Relaxed point defects in Sr4Zr4O11 (Pm)

Each is one defect in a periodic cell, named by the atoms that it adds and removes. Nearby atoms may have rearranged, and its site needn't be the most stable one. Unless it was free, the lattice is the bulk crystal's, which may come from another functional.

Sr in place of one Zr atom (O44Sr17Zr15, charge -1, atomic moments summing to 0.3 μB), loosely relaxed in r2SCAN:
76
Lattice="-11.6008 0 0.0013 -5.7916 8.2191 -5.8408 -5.7916 -8.2191 -5.8408" pbc="T T T"
O -21.566 -1.767 -10.216
O -15.758 -1.77 -10.195
O -15.722 1.732 -10.209
O -21.524 1.828 -10.212
O -12.104 -0.027 -9.25
O -17.821 -0.002 -9.059
Zr -11.64 -2.046 -8.958
Zr -11.653 2.036 -8.952
Zr -17.435 2.077 -8.982
Zr -17.451 -2.054 -8.936
Sr -14.573 0.026 -8.759
O -11.214 -4.086 -8.75
Sr -8.773 0.084 -8.671
O -19.076 2.423 -7.938
O -19.054 -2.413 -7.674
O -13.276 -2.297 -7.687
O -13.33 2.344 -7.735
O -10.572 1.536 -7.373
O -16.169 -1.753 -7.28
O -10.39 -1.751 -7.294
O -16.187 1.803 -7.257
Sr -17.45 4.092 -6.258
Sr -17.522 -4.119 -6.225
Sr -11.692 -4.062 -6.198
O -8.218 -0.122 -6.18
O -14.07 0.013 -6.165
Sr -11.817 4.143 -6.228
Zr -14.52 -6.175 -6.035
Zr -8.743 -6.122 -6.016
Zr -14.536 -2.009 -6.019
Zr -8.72 -2.026 -6.018
Zr -14.52 2.049 -6.009
Sr -8.782 2.205 -6.002
Zr -14.54 6.195 -5.998
Zr -8.709 6.241 -5.993
Sr -5.826 0.074 -5.855
Sr -11.559 -0.008 -5.781
O -12.804 -5.894 -4.895
O -7.094 -5.811 -4.816
O -12.843 2.351 -4.805
O -6.777 2.369 -4.82
O -7.135 5.702 -4.754
O -12.891 5.884 -4.771
O -12.918 -2.353 -4.744
O -7.121 -2.426 -4.719
O -15.766 -1.81 -4.374
O -10.011 -1.766 -4.374
O -15.654 1.811 -4.311
O -10.052 1.579 -4.16
Sr -14.527 -4.086 -3.314
Sr -8.714 -4.097 -3.228
O -6.171 -0.014 -3.232
Sr -14.537 4.106 -3.187
O -11.195 -4.093 -3.053
Zr -11.658 -2.062 -3.086
Zr -5.838 -2.076 -3.105
O -12.136 -0.03 -3.085
Zr -11.646 2.049 -3.093
Zr -5.826 2.091 -3.114
Sr -8.738 4.153 -3.123
O -11.237 4.113 -3.02
O -5.417 -4.124 -2.944
Sr -8.71 -0.032 -2.949
Sr -3.023 0.019 -2.886
O -7.53 2.317 -1.924
O -13.284 -2.461 -1.79
O -7.461 -2.331 -1.824
O -13.327 2.365 -1.834
O -10.385 -1.776 -1.428
O -4.567 -1.77 -1.434
O -4.573 1.715 -1.419
O -10.441 1.849 -1.35
O -8.302 0.004 -0.368
O -2.484 -0.018 -0.306
Sr -11.606 0.047 -0.073
Sr -5.803 0.019 -0.023

Sr in place of one O atom (O43Sr17Zr16, charge +2), loosely relaxed in r2SCAN:
76
Lattice="-11.6008 0 0.0013 -5.7916 8.2191 -5.8408 -5.7916 -8.2191 -5.8408" pbc="T T T"
O -21.586 -1.829 -10.269
O -21.588 1.829 -10.27
O -15.72 -1.881 -10.198
O -15.72 1.882 -10.198
Zr -17.414 -2.186 -9.103
Zr -17.415 2.187 -9.103
Zr -11.676 -2.068 -9.012
O -11.917 0 -9.024
Zr -11.677 2.068 -9.012
Sr -9.038 0.001 -8.946
Sr -14.667 0 -8.758
O -17.037 -4.123 -8.675
O -17.036 4.123 -8.675
O -19.111 -2.153 -7.783
O -19.112 2.155 -7.783
O -13.334 -2.283 -7.736
O -13.335 2.284 -7.736
O -10.451 -2.017 -7.315
O -10.452 2.016 -7.314
O -10.439 -6.202 -7.206
O -16.224 -1.66 -7.232
O -16.224 1.661 -7.233
O -10.437 6.203 -7.207
Sr -18.223 0.001 -7.094
Sr -11.671 -4.094 -6.3
O -8.888 0 -6.327
Sr -11.672 4.094 -6.3
Zr -14.547 -6.191 -6.068
Zr -8.714 -6.115 -6.051
Sr -17.452 -3.985 -6.114
Sr -17.451 3.984 -6.115
Zr -8.713 6.114 -6.051
Zr -14.547 6.192 -6.067
Zr -14.444 -2.124 -6.044
Zr -8.773 -2.1 -6.041
Sr -11.536 -0.001 -5.957
Zr -14.445 2.123 -6.044
Zr -8.774 2.099 -6.041
O -14.212 0 -5.859
Sr -16.544 -0.001 -5.15
O -7.065 -5.905 -4.854
O -6.998 -1.943 -4.895
O -6.998 1.941 -4.895
O -7.064 5.906 -4.855
O -12.869 -5.803 -4.831
O -12.815 -2.415 -4.835
O -12.816 2.415 -4.835
O -12.868 5.803 -4.831
O -9.917 -1.925 -4.357
O -9.918 1.926 -4.357
O -15.656 -1.983 -4.252
O -15.657 1.982 -4.253
O -11.923 0 -3.342
Sr -14.579 -4.115 -3.209
Sr -8.752 -4.104 -3.196
O -5.616 -4.11 -3.18
Sr -14.579 4.115 -3.209
Sr -8.753 4.104 -3.194
O -5.617 4.109 -3.181
Zr -11.62 -2.063 -3.118
Zr -5.849 -2.096 -3.067
Zr -11.622 2.063 -3.119
Zr -5.849 2.094 -3.068
Sr -8.704 0.001 -3.005
Sr -14.359 -0.001 -2.879
O -5.954 -0.001 -2.914
O -7.535 -2.321 -1.917
O -13.317 -2.211 -1.923
O -13.318 2.211 -1.924
O -7.536 2.32 -1.919
O -10.373 -1.701 -1.469
O -10.374 1.703 -1.469
O -8.26 0 -0.332
O -2.665 0 -0.35
Sr -5.753 -0.001 -0.192
Sr -11.69 0 -0.099

Sr in place of one O atom (O43Sr17Zr16, charge +4), loosely relaxed in r2SCAN:
76
Lattice="-11.6008 0 0.0013 -5.7916 8.2191 -5.8408 -5.7916 -8.2191 -5.8408" pbc="T T T"
O -15.925 -1.688 -10.369
O -15.508 1.725 -10.137
O -21.42 1.75 -10.014
Sr -20.412 -0.748 -9.232
O -11.857 -0.062 -9.106
Zr -17.06 2.079 -9.097
Zr -11.703 -2.165 -8.967
Zr -17.422 -2.022 -8.964
Zr -11.629 2.046 -8.955
Sr -14.372 -0.114 -8.87
O -17.953 0.17 -8.902
Sr -8.257 1.816 -8.313
O -19.082 -2.321 -7.714
O -13.285 2.269 -7.749
O -13.238 -2.287 -7.617
O -10.307 -1.837 -7.427
O -16.13 -1.718 -7.376
O -16.323 1.933 -7.198
O -16.218 -6.312 -7.136
O -10.401 1.948 -7.109
O -8.308 0.161 -6.4
O -14.13 0.063 -6.256
Sr -17.505 -4.08 -6.175
Sr -11.704 4.111 -6.232
Zr -8.652 -6.19 -6.072
Sr -11.747 -4.053 -6.148
Zr -8.728 -1.991 -6.084
Zr -14.555 -1.935 -6.056
Sr -17.452 4.188 -6.093
Zr -14.547 5.961 -6.148
Sr -11.656 -0.042 -5.996
Zr -14.527 2.097 -6.035
Zr -8.707 6.208 -6.04
Zr -14.521 -6.185 -5.947
Sr -17.398 0.032 -5.921
Zr -8.827 1.982 -5.622
O -6.992 -5.944 -4.825
O -7.12 -2.246 -4.809
O -12.852 2.325 -4.786
O -7.006 2.259 -4.814
O -12.954 -2.236 -4.732
O -13.037 5.951 -4.707
O -12.914 -5.777 -4.565
O -7.316 5.723 -4.622
O -16.015 5.999 -4.63
O -10.012 -1.631 -4.501
O -15.81 -1.665 -4.431
O -15.734 1.844 -4.344
O -9.832 1.918 -4.018
Sr -8.596 -4.084 -3.286
Sr -14.622 -3.596 -3.328
O -5.516 -4.101 -3.157
Zr -11.591 -2.019 -3.155
Zr -5.855 -2.033 -3.184
O -11.948 0.059 -3.156
Sr -14.571 4.048 -3.203
O -11.22 -4.099 -3.083
O -6.245 -0.011 -3.088
Zr -5.81 2.025 -3.057
Zr -11.68 2.104 -3.057
Sr -14.5 0.047 -2.977
Sr -8.766 4.121 -2.96
O -11.287 4.177 -3.011
O -5.533 4.038 -2.871
Sr -8.768 -0.042 -2.78
O -13.313 2.364 -1.863
O -7.403 -2.324 -1.824
O -13.154 -2.247 -1.776
O -7.463 2.243 -1.72
O -4.478 -1.928 -1.566
O -10.266 -1.774 -1.576
O -4.539 1.684 -1.406
O -2.473 -0.037 -0.272
Sr -5.9 -0.144 -0.221
O -8.481 -0.053 -0.125
Sr -11.546 -0.022 -0.107

Sr in place of one O atom (O43Sr17Zr16, charge -2), loosely relaxed in r2SCAN:
76
Lattice="-11.6008 0 0.0013 -5.7916 8.2191 -5.8408 -5.7916 -8.2191 -5.8408" pbc="T T T"
O -21.526 -1.859 -10.232
O -15.686 -1.774 -10.172
O -15.69 1.75 -10.174
O -21.528 1.862 -10.233
Zr -17.409 -2.128 -9.099
O -11.884 0.001 -9.145
Zr -17.405 2.129 -9.1
Zr -11.687 -2.072 -9.025
Zr -11.689 2.074 -9.023
Sr -9.041 0.002 -8.916
O -17.041 -4.1 -8.688
Sr -14.588 -0.003 -8.694
O -17.044 4.1 -8.682
O -13.357 -2.223 -7.823
O -19.117 -2.15 -7.822
O -19.118 2.15 -7.818
O -13.358 2.221 -7.819
O -10.481 -1.96 -7.311
O -10.482 1.954 -7.308
O -10.467 -6.245 -7.19
O -16.253 -1.691 -7.22
O -16.25 1.69 -7.22
O -10.467 6.252 -7.185
Sr -18.278 0 -7.005
Sr -11.729 -4.082 -6.331
Sr -11.722 4.081 -6.325
Sr -17.502 -3.98 -6.189
O -8.889 -0.003 -6.182
Sr -17.499 3.985 -6.184
Zr -14.546 -6.165 -6.085
Zr -8.743 -6.081 -6.059
Zr -8.739 6.1 -6.06
Zr -14.545 6.174 -6.084
Zr -14.465 -2.141 -6.04
Zr -8.795 -2.134 -6.043
O -14.095 -0.001 -5.978
Zr -14.464 2.134 -6.041
Zr -8.795 2.122 -6.045
Sr -11.524 -0.005 -5.884
Sr -16.382 -0.004 -5.156
O -12.814 -5.865 -4.871
O -7.047 -5.883 -4.889
O -7.022 -2.089 -4.87
O -7.024 2.088 -4.872
O -12.815 5.862 -4.873
O -7.042 5.891 -4.896
O -12.77 -2.362 -4.844
O -12.773 2.363 -4.844
O -9.908 -1.918 -4.274
O -9.911 1.918 -4.279
O -15.624 -2.031 -4.225
O -15.624 2.023 -4.227
O -11.914 0 -3.259
Sr -14.59 -4.158 -3.213
Sr -8.749 -4.096 -3.205
Sr -8.749 4.098 -3.212
Sr -14.591 4.157 -3.217
O -5.603 -4.122 -3.099
Zr -11.613 -2.076 -3.123
Zr -5.832 -2.075 -3.113
Zr -11.614 2.075 -3.124
Zr -5.833 2.074 -3.117
O -5.603 4.122 -3.117
Sr -8.672 0 -3.038
O -5.985 0 -2.975
Sr -14.33 0.002 -2.832
O -7.582 -2.265 -1.948
O -13.359 -2.238 -1.94
O -13.357 2.236 -1.94
O -7.58 2.267 -1.949
O -10.43 -1.742 -1.401
O -10.428 1.744 -1.403
O -2.618 0.001 -0.378
O -8.291 0.002 -0.305
Sr -5.782 0.006 -0.171
Sr -0.099 0.004 -0.099

Sr in place of one O atom (O43Sr17Zr16, charge -4), loosely relaxed in r2SCAN:
76
Lattice="-11.6008 0 0.0013 -5.7916 8.2191 -5.8408 -5.7916 -8.2191 -5.8408" pbc="T T T"
Sr -17.269 0.01 -11.6
O -21.71 1.267 -10.401
O -21.594 -1.939 -10.257
O -15.751 1.855 -10.162
O -15.739 -1.842 -10.112
O -12.178 -0.105 -9.139
O -17.712 -0.07 -9.027
Zr -11.688 1.932 -9.031
Sr -20.502 2.713 -9.02
Zr -17.394 -2.104 -8.926
Zr -11.678 -2.114 -8.928
Sr -14.631 0.033 -8.79
Zr -17.511 2.077 -8.837
Sr -8.686 -0.375 -8.712
O -19.102 -2.404 -7.691
O -13.276 -2.433 -7.658
O -13.247 2.34 -7.692
O -10.346 1.62 -7.352
O -10.367 -1.768 -7.303
O -16.145 1.734 -7.25
O -16.234 -1.824 -7.205
Sr -11.695 4.092 -6.304
Sr -11.833 -4.181 -6.189
Sr -17.453 -4.147 -6.219
O -14 0.021 -6.231
Sr -17.433 4.149 -6.185
Zr -14.537 -6.358 -6.062
Zr -8.646 2.075 -6.114
Zr -14.476 6.13 -6.05
Zr -8.771 -6.089 -5.962
Zr -8.724 -2.132 -5.977
Zr -14.518 -2 -6.018
O -8.338 -0.093 -5.993
Zr -14.493 2.041 -6.049
Sr -5.847 0.008 -5.896
Zr -8.692 6.123 -5.943
Sr -11.506 -0.017 -5.832
O -12.867 -6.053 -4.763
O -7.11 -5.782 -4.81
O -7.085 -2.471 -4.787
O -12.841 -2.275 -4.763
O -12.85 2.388 -4.787
O -7.041 2.388 -4.798
O -7.137 5.641 -4.674
O -12.872 5.821 -4.719
O -9.928 -1.761 -4.364
O -15.809 -1.417 -4.438
O -9.949 1.737 -4.345
O -15.702 1.876 -4.332
O -12.053 0.022 -3.281
O -6.277 0.017 -3.264
Sr -8.742 -4.143 -3.174
Zr -5.853 -2.043 -3.151
Zr -11.599 2.042 -3.151
Sr -8.726 4.037 -3.249
Sr -14.549 4.074 -3.242
O -5.342 -4.148 -3.073
Zr -11.553 -2.041 -3.089
Zr -5.867 2.057 -3.119
Sr -14.579 -2.881 -3.05
Sr -8.729 -0.004 -2.993
O -11.211 -4.071 -2.922
O -11.204 4.07 -2.922
O -5.419 4.077 -2.92
Sr -2.951 0.265 -2.832
O -7.49 2.335 -1.868
O -7.405 -2.434 -1.827
O -13.302 2.273 -1.847
O -12.977 -1.974 -1.563
O -10.21 -1.664 -1.509
O -4.52 -1.732 -1.477
O -10.406 1.674 -1.475
O -4.602 1.739 -1.433
O -8.109 -0.098 -0.379
Sr -11.702 -0.088 -0.134
O -2.675 0.025 -0.109

Sr in place of one O atom (O43Sr17Zr16, charge +3, atomic moments summing to 0.4 μB), relaxed in r2SCAN:
76
Lattice="-11.6008 0 0.0013 -5.7916 8.2191 -5.8408 -5.7916 -8.2191 -5.8408" pbc="T T T"
O -15.909 -1.656 -10.343
O -21.526 1.689 -10.113
O -15.569 1.786 -10.14
Sr -20.384 -0.839 -9.266
O -11.921 -0.068 -9.097
Zr -11.713 -2.166 -8.968
Zr -17.405 -2.023 -8.956
Zr -11.653 2.041 -8.961
Zr -17.14 2.127 -9.037
O -17.958 0.149 -8.932
Sr -14.434 -0.05 -8.834
O -11.291 -4.173 -8.662
Sr -8.365 1.683 -8.388
O -19.076 -2.326 -7.717
O -13.278 2.28 -7.733
O -13.248 -2.306 -7.62
O -10.297 -1.799 -7.437
O -16.132 -1.679 -7.358
O -16.208 -6.347 -7.165
O -16.201 1.873 -7.231
O -10.424 1.946 -7.13
O -8.295 0.184 -6.377
Sr -11.695 4.111 -6.25
Sr -17.517 -4.093 -6.18
O -14.087 0.056 -6.21
Sr -17.474 4.145 -6.159
Zr -14.55 5.943 -6.17
Zr -8.674 -6.215 -6.054
Sr -11.744 -4.062 -6.126
Zr -8.722 -1.954 -6.082
Zr -14.536 -6.186 -5.961
Zr -14.55 -1.945 -6.049
Sr -11.626 -0.019 -5.981
Zr -14.507 2.1 -6.022
Zr -8.715 6.172 -6.019
Sr -17.404 0.075 -5.929
Zr -8.804 2.071 -5.663
O -7.03 -5.917 -4.805
O -7.106 -2.242 -4.819
O -12.838 2.36 -4.773
O -12.94 -2.253 -4.731
O -7.038 2.329 -4.722
O -13.023 5.918 -4.717
O -7.297 5.693 -4.631
O -16.024 5.993 -4.642
O -12.97 -5.751 -4.55
O -10.003 -1.596 -4.507
O -15.786 -1.677 -4.412
O -15.734 1.844 -4.338
O -9.846 1.901 -4.061
Sr -8.599 -4.106 -3.308
Sr -14.576 -3.64 -3.294
O -5.494 -4.105 -3.152
Zr -11.584 -2.003 -3.158
Zr -5.841 -2.036 -3.19
O -11.972 0.065 -3.18
Sr -14.566 4.028 -3.186
O -11.14 -4.051 -3.128
O -6.236 -0.008 -3.098
Zr -11.67 2.105 -3.063
Sr -14.508 0.031 -2.952
Zr -5.807 2.036 -3.042
Sr -8.747 4.1 -2.99
O -11.263 4.18 -2.973
Sr -8.756 -0.02 -2.806
O -7.407 -2.333 -1.843
O -13.147 -2.245 -1.771
O -13.3 2.355 -1.843
O -7.453 2.243 -1.71
O -4.485 -1.905 -1.552
O -10.259 -1.733 -1.581
O -4.541 1.666 -1.398
O -2.471 -0.041 -0.256
Sr -5.891 -0.141 -0.192
O -8.442 -0.063 -0.124
Sr -11.555 -0.026 -0.093

Sr in place of one O atom (O43Sr17Zr16, charge -1, atomic moments summing to 0.7 μB), loosely relaxed in r2SCAN:
76
Lattice="-11.6008 0 0.0013 -5.7916 8.2191 -5.8408 -5.7916 -8.2191 -5.8408" pbc="T T T"
O -21.528 -1.866 -10.235
O -15.69 -1.82 -10.175
O -15.692 1.814 -10.176
O -21.529 1.867 -10.236
Zr -17.411 -2.124 -9.09
O -11.869 0 -9.128
Zr -17.411 2.124 -9.09
Zr -11.687 -2.072 -9.023
Zr -11.688 2.073 -9.023
Sr -9.027 0.001 -8.927
O -17.056 -4.096 -8.682
Sr -14.594 -0.001 -8.696
O -17.057 4.096 -8.678
O -13.354 -2.221 -7.82
O -19.126 -2.139 -7.808
O -19.128 2.137 -7.807
O -13.354 2.22 -7.817
O -10.484 -1.978 -7.306
O -10.485 1.976 -7.305
O -10.455 -6.243 -7.197
O -16.249 -1.679 -7.222
O -16.248 1.678 -7.222
O -10.454 6.246 -7.196
Sr -18.265 -0.001 -6.959
Sr -11.728 -4.096 -6.339
Sr -11.726 4.096 -6.335
Sr -17.487 -3.984 -6.159
O -8.903 -0.001 -6.208
Sr -17.486 3.987 -6.157
Zr -14.549 -6.169 -6.084
Zr -8.738 -6.1 -6.054
Zr -8.737 6.107 -6.054
Zr -14.549 6.174 -6.083
Zr -14.461 -2.141 -6.039
Zr -8.802 -2.126 -6.044
O -14.09 -0.001 -5.985
Zr -14.462 2.137 -6.04
Zr -8.802 2.121 -6.045
Sr -11.544 -0.003 -5.921
Sr -16.363 -0.004 -5.142
O -12.818 -5.872 -4.862
O -7.044 -5.899 -4.892
O -7.014 -2.047 -4.888
O -7.016 2.046 -4.889
O -12.818 5.871 -4.863
O -7.041 5.904 -4.896
O -12.783 -2.378 -4.84
O -12.784 2.377 -4.84
O -9.905 -1.929 -4.286
O -9.907 1.93 -4.287
O -15.626 -2.038 -4.23
O -15.626 2.033 -4.229
O -11.907 0 -3.278
Sr -14.592 -4.152 -3.212
Sr -8.751 -4.102 -3.199
Sr -8.751 4.102 -3.202
Sr -14.592 4.152 -3.215
O -5.615 -4.118 -3.125
Zr -11.617 -2.082 -3.125
Zr -5.834 -2.072 -3.118
Zr -11.618 2.082 -3.126
Zr -5.834 2.071 -3.119
O -5.614 4.118 -3.136
Sr -8.685 0 -3.031
O -5.98 0 -2.96
Sr -14.327 0.001 -2.828
O -7.572 -2.274 -1.942
O -13.349 -2.231 -1.936
O -13.348 2.231 -1.934
O -7.57 2.276 -1.942
O -10.421 -1.745 -1.414
O -10.42 1.747 -1.415
O -2.623 0.001 -0.368
O -8.298 0.001 -0.307
Sr -5.797 0.002 -0.196
Sr -11.691 0.001 -0.094

Zr in place of one Sr atom (O44Sr15Zr17, charge +2), loosely relaxed in r2SCAN:
76
Lattice="-11.6008 0 0.0013 -5.7916 8.2191 -5.8408 -5.7916 -8.2191 -5.8408" pbc="T T T"
O -15.703 -1.838 -10.187
O -21.536 -1.725 -10.187
O -21.575 1.821 -10.225
O -15.775 1.859 -10.223
O -17.82 0.019 -9.062
O -12.04 -0.017 -9.11
Zr -17.453 -2.067 -8.955
Zr -11.604 -2.09 -8.98
Zr -17.397 2.057 -8.954
Zr -11.663 2.058 -8.971
Sr -8.761 -0.003 -8.813
O -11.2 -4.109 -8.713
Sr -14.564 0.014 -8.726
O -17.021 4.112 -8.492
O -19.068 -2.322 -7.686
O -13.267 -2.294 -7.72
O -13.269 2.341 -7.654
O -18.985 2.526 -7.587
O -18.98 5.692 -7.58
O -16.159 -1.798 -7.294
O -10.36 -1.72 -7.309
O -16.137 1.635 -7.32
O -10.331 1.816 -7.291
Zr -6.466 4.103 -6.428
Sr -17.498 -4.107 -6.197
Sr -11.736 -4.109 -6.239
O -8.248 0.025 -6.154
Sr -11.748 4.11 -6.234
O -14.1 -0.005 -6.109
Zr -14.53 -6.159 -6.028
Zr -8.734 -6.158 -6.041
Zr -14.531 -2.059 -6.026
Zr -8.733 -2.058 -6.043
Zr -14.591 2.039 -6.014
Zr -8.754 1.99 -6.006
Zr -14.591 6.182 -6.014
Zr -8.754 6.225 -6.002
Sr -17.37 -0.044 -5.89
Sr -11.643 0.002 -5.911
O -6.939 2.578 -4.932
O -6.942 5.63 -4.931
O -7.112 -5.858 -4.771
O -7.115 -2.36 -4.768
O -12.899 2.366 -4.785
O -12.899 5.856 -4.784
O -12.899 -5.817 -4.725
O -12.9 -2.401 -4.725
O -9.987 -1.86 -4.388
O -15.782 -1.822 -4.383
O -15.738 1.734 -4.34
O -9.91 1.837 -4.348
Sr -14.586 -4.109 -3.273
O -6.243 0.016 -3.266
Sr -8.719 -4.109 -3.203
O -12.033 -0.017 -3.222
Sr -14.52 4.11 -3.198
Zr -11.605 -2.054 -3.114
Zr -5.87 -2.059 -3.132
Zr -11.66 2.068 -3.118
Zr -5.812 2.091 -3.138
Sr -8.75 4.11 -3.149
O -5.496 -4.11 -3.01
Sr -2.973 0.003 -2.971
O -11.276 4.11 -3.005
Sr -8.771 -0.012 -2.889
O -7.478 2.295 -1.882
O -7.474 -2.34 -1.811
O -13.275 2.32 -1.845
O -10.34 -1.626 -1.485
O -4.569 1.72 -1.465
O -10.367 1.797 -1.454
O -4.539 -1.82 -1.449
O -8.304 0.007 -0.266
O -2.457 -0.027 -0.315
Sr -5.849 -0.002 -0.068
Sr -11.576 0.049 -0.049

Zr in place of one Sr atom (O44Sr15Zr17, charge -2), loosely relaxed in r2SCAN:
76
Lattice="-11.6008 0 0.0013 -5.7916 8.2191 -5.8408 -5.7916 -8.2191 -5.8408" pbc="T T T"
O -21.48 -1.74 -10.164
O -21.525 1.811 -10.202
O -15.746 1.818 -10.21
O -15.691 -1.825 -10.103
O -12.028 -0.031 -9.16
O -17.814 0.01 -9.06
Zr -11.597 -2.099 -8.982
Zr -17.438 -2.041 -8.95
Zr -11.655 2.03 -8.962
Zr -17.398 2.093 -8.888
Sr -14.547 0.001 -8.753
O -11.138 -4.109 -8.698
Sr -8.737 0.044 -8.73
O -16.962 4.11 -8.637
O -19.094 -2.269 -7.699
O -13.27 -2.329 -7.733
O -13.307 2.292 -7.736
O -19.073 2.423 -7.695
O -10.386 -1.699 -7.293
O -16.083 1.529 -7.338
O -10.408 1.807 -7.315
O -16.168 -1.771 -7.247
Zr -6.6 4.107 -6.401
Sr -11.84 4.109 -6.254
Sr -17.53 -4.109 -6.189
Sr -11.709 -4.108 -6.221
O -14.012 -0.002 -6.124
O -8.362 0.056 -6.135
Zr -14.49 -6.225 -6.015
Zr -8.736 -6.243 -6.025
Zr -14.49 -1.995 -6.014
Zr -8.737 -1.975 -6.024
Zr -14.588 2.083 -6.025
Zr -8.786 2.253 -6.002
Zr -8.784 5.966 -6.001
Zr -14.588 6.137 -6.024
Sr -5.869 0.01 -5.893
Sr -11.539 0.047 -5.82
Sr -11.538 8.17 -5.822
O -6.914 2.506 -4.888
O -6.907 5.722 -4.89
O -7.071 -5.908 -4.83
O -7.071 -2.311 -4.829
O -12.847 2.315 -4.802
O -12.847 5.904 -4.802
O -12.868 -5.808 -4.747
O -12.868 -2.408 -4.747
O -15.734 -1.812 -4.362
O -9.958 -1.818 -4.372
O -15.689 1.746 -4.322
O -9.902 1.822 -4.261
Sr -14.631 -4.11 -3.336
O -6.233 0.033 -3.321
Sr -8.706 -4.109 -3.246
O -12.028 -0.011 -3.217
Sr -14.472 4.11 -3.188
O -5.54 -4.109 -3.108
Zr -5.862 -2.029 -3.121
Zr -11.647 2.04 -3.11
Zr -5.804 2.101 -3.141
Sr -8.846 4.109 -3.102
Zr -11.606 -2.092 -3.045
Sr -8.752 -0.001 -2.915
Sr -2.949 -0.042 -2.891
O -11.341 4.109 -2.928
O -13.282 -2.434 -1.852
O -7.513 -2.29 -1.895
O -13.304 2.273 -1.859
O -7.48 2.329 -1.893
O -4.614 -1.804 -1.478
O -10.288 -1.523 -1.502
O -4.597 1.702 -1.45
O -10.377 1.771 -1.405
O -2.571 -0.054 -0.299
O -8.217 0.003 -0.282
Sr -0.078 -0.012 -0.05

Zr in place of one Sr atom (O44Sr15Zr17, charge -4), loosely relaxed in r2SCAN:
76
Lattice="-11.6008 0 0.0013 -5.7916 8.2191 -5.8408 -5.7916 -8.2191 -5.8408" pbc="T T T"
O -15.648 -1.922 -10.169
O -21.561 1.807 -10.206
O -21.469 -1.686 -10.078
O -15.728 1.815 -10.136
O -17.719 -0.008 -9.073
O -12.028 -0.029 -9.116
Zr -17.42 -2.055 -8.968
Zr -11.568 -2.112 -9.028
Zr -11.658 2.036 -8.914
Zr -17.491 2.084 -8.891
O -17.093 -4.11 -8.728
Sr -14.535 0.008 -8.746
Sr -8.734 -0.007 -8.723
O -11.156 -4.109 -8.62
O -19.33 2.136 -7.925
O -13.281 -2.305 -7.756
O -19.078 -2.243 -7.678
O -13.334 2.256 -7.748
O -16.174 -1.769 -7.277
O -10.386 -1.68 -7.241
O -10.437 1.802 -7.227
O -16.375 1.922 -7.142
O -16.372 6.3 -7.142
Zr -17.11 4.112 -6.502
Sr -17.53 -4.108 -6.176
Sr -11.695 -4.109 -6.187
O -14.194 0.018 -6.189
Sr -11.716 4.108 -6.185
Zr -8.642 2.257 -6.063
Zr -8.641 5.961 -6.061
Zr -14.498 -6.257 -6.029
Zr -8.747 -6.273 -5.98
Zr -14.498 -1.962 -6.03
Zr -8.747 -1.944 -5.978
O -8.261 0.056 -6.041
Zr -14.654 2.407 -6.003
Zr -14.652 5.811 -6.003
Sr -11.708 0.085 -5.872
Sr -11.706 8.137 -5.872
Sr -17.335 0.009 -5.833
Sr -17.337 8.21 -5.833
O -6.87 2.474 -4.945
O -6.868 5.744 -4.945
O -12.853 -5.873 -4.836
O -7.07 -5.863 -4.781
O -7.069 -2.352 -4.783
O -12.852 -2.342 -4.836
O -12.824 2.332 -4.772
O -12.822 5.886 -4.774
O -15.767 -1.806 -4.366
O -9.933 -1.81 -4.294
O -9.858 1.918 -4.329
O -15.681 1.672 -4.243
Sr -14.601 -4.109 -3.287
Sr -8.666 -4.109 -3.286
O -6.237 0.029 -3.274
O -11.931 0.009 -3.23
Zr -5.776 2.116 -3.192
Zr -11.698 -2.082 -3.051
Zr -5.865 -2.034 -3.073
Zr -11.629 2.055 -3.127
Sr -14.463 4.112 -3.094
Sr -8.803 4.108 -3.113
O -11.246 -4.108 -3.008
O -5.49 -4.108 -3.027
Sr -8.742 -0.006 -2.899
Sr -2.946 0.004 -2.88
O -13.534 -2.135 -2.081
O -7.542 -2.253 -1.907
O -7.489 2.301 -1.916
O -13.287 2.244 -1.835
O -4.642 -1.798 -1.388
O -4.591 1.682 -1.403
O -10.381 1.766 -1.437
O -8.401 -0.019 -0.34
O -2.472 -0.054 -0.187
